Relaxed structures from a DFT study of the aqueous cleavage of the Ge-H bond of GeH(SiH3)(OH)-H (a cluster model of SiGe) by HF2⁻; 3 further explicit waters

They can include metastable forms and fragments. Learned potentials proposed many of the starting structures.

The reactants' complex (2 F, 1 Ge, 13 H, 4 O and 1 Si atoms, charge -1, singlet), relaxed in B3LYP-D4 in a continuum of water:
21
pbc="F F F"
O -0.766 -0.021 0.463
Ge -1.197 -1.465 1.506
Si 0.667 -2.969 1.471
H -2.494 -2.073 0.93
F 0.846 1.768 -2.892
F 1.104 3.079 -1.034
O -1.32 2.696 0.239
O -0.359 -0.522 -2.182
O 1.772 1.113 0.792
H -0.658 -0.259 -0.495
H -1.465 -0.828 2.88
H 0.955 -3.367 0.07
H 1.862 -2.294 2.04
H 0.364 -4.184 2.271
H 0.977 2.413 -2.003
H -1.226 1.73 0.394
H -0.482 2.931 -0.212
H -1.191 -0.581 -2.676
H 0.064 0.315 -2.492
H 0.902 0.655 0.756
H 1.649 1.862 0.174

The products' complex (2 F, 1 Ge, 13 H, 4 O and 1 Si atoms, charge -1, singlet), relaxed in B3LYP-D4 in a continuum of water:
21
pbc="F F F"
O -0.859 0.633 -1.466
Ge -0.382 1.026 0.256
Si 0.261 -0.819 1.629
H 1.839 1.837 3.156
F 1.419 1.378 -0.41
F -2.261 0.695 0.86
O -3.686 -0.057 -1.22
O 0.571 -1.595 -2.345
O 2.99 -0.591 -1.252
H -1.804 0.385 -1.524
H -0.542 2.506 0.633
H -0.388 -2.041 1.088
H -0.22 -0.599 3.016
H 1.732 -1.022 1.653
H 1.232 2.234 2.924
H -3.796 -1.02 -1.222
H -3.312 0.157 -0.332
H 0.025 -0.824 -2.067
H 1.464 -1.368 -2.008
H 2.458 0.166 -0.905
H 3.26 -1.084 -0.463

An intermediate (2 F, 1 Ge, 13 H, 4 O and 1 Si atoms, charge -1, singlet), relaxed in B3LYP-D4 in a continuum of water:
21
pbc="F F F"
O -1.369 -0.754 3.116
Ge -0.807 0.259 1.499
Si -0.283 -1.568 0.056
H -2.141 1.002 1.348
F -0.14 1.469 -0.178
F 0.284 -2.102 4.159
O -1.101 1.305 -2.617
O 2.406 1.287 -0.802
O 1.575 1.019 -3.496
H -2.159 -1.292 2.954
H 0.303 0.968 2.283
H 1.168 -1.556 -0.261
H -0.618 -2.871 0.691
H -1.047 -1.45 -1.213
H -0.461 -1.51 3.686
H -1.565 0.456 -2.673
H -0.797 1.362 -1.673
H 1.459 1.36 -0.513
H 2.7 0.43 -0.456
H 1.98 1.088 -2.603
H 0.614 1.097 -3.306
